Relaxed surfaces of BaAl2Se2S2 (Cccm)

Miller indices refer to the conventional cell with roughly a = 6.1 Å, b = 11.4 Å, c = 11.4 Å. A slab's termination, or an adsorbate's site, needn't be the most stable one. Unless it was free, the lattice is the bulk crystal's, which may come from another functional.

A (011) slab (12 Al, 6 Ba, 12 S and 12 Se atoms), relaxed in r2SCAN+rVV10:
42
Lattice="6.0683 0 0 0 15.7904 0 0 0 26.2632" pbc="T T F"
Se 1.417 7.243 7.852
Se 1.617 15.139 7.852
S 4.391 4.657 8
S 4.711 12.552 8
Al 5.946 5.869 9.074
Al 3.156 13.764 9.074
Al 2.992 6.005 9.157
Al 0.042 13.9 9.157
Ba 3.086 1.956 9.28
Ba 6.017 9.851 9.28
S 4.548 7.169 10.346
S 4.554 15.064 10.346
Se 1.456 4.639 10.419
Se 1.578 12.534 10.419
S 1.624 0.785 11.921
Se 4.534 3.301 11.873
S 1.41 8.68 11.921
Se 4.569 11.196 11.873
Al 0.045 1.932 13.039
Al 2.989 9.827 13.039
Ba 6.062 5.949 13.132
Ba 3.04 13.844 13.132
Al 2.989 2.07 13.224
Al 0.045 9.965 13.224
S 1.41 3.217 14.343
S 1.624 11.113 14.343
Se 4.569 0.701 14.39
Se 4.534 8.596 14.39
Se 1.456 7.258 15.845
Se 1.578 15.153 15.845
S 4.548 4.728 15.918
S 4.554 12.624 15.918
Ba 6.017 2.046 16.983
Ba 3.086 9.941 16.983
Al 2.992 5.893 17.106
Al 0.042 13.788 17.106
Al 5.946 6.028 17.19
Al 3.156 13.923 17.19
S 4.391 7.241 18.263
S 4.711 15.136 18.263
Se 1.417 4.654 18.412
Se 1.617 12.549 18.412
